Relaxed crystal structures

Cs2TlCl6 (Fm-3m), relaxed in r2SCAN+rVV10:
{"group": "Fm-3m", "cell": {"a": 10.257}, "sites": [["Cs", "8c", 0.25, 0.25, 0.25], ["Tl", "4a", 0, 0, 0], ["Cl", "24e", 0.2503, 0, 0]]}

Tl3ZnCl5 (Fm-3m), relaxed in r2SCAN+rVV10:
{"group": "Fm-3m", "cell": {"a": 13.372}, "sites": [["Tl", "24e", 0.2444, 0, 0], ["Zn", "8c", 0.25, 0.25, 0.25], ["Cl", "32f", 0.1529, 0.1529, 0.1529], ["Cl", "4a", 0, 0, 0], ["Cl", "4b", 0.5, 0.5, 0.5]]}

Tl3HgCl5 (Fm-3m), relaxed in r2SCAN+rVV10:
{"group": "Fm-3m", "cell": {"a": 13.746}, "sites": [["Tl", "24e", 0.2417, 0, 0], ["Hg", "8c", 0.25, 0.25, 0.25], ["Cl", "32f", 0.1455, 0.1455, 0.1455], ["Cl", "4a", 0, 0, 0], ["Cl", "4b", 0.5, 0.5, 0.5]]}
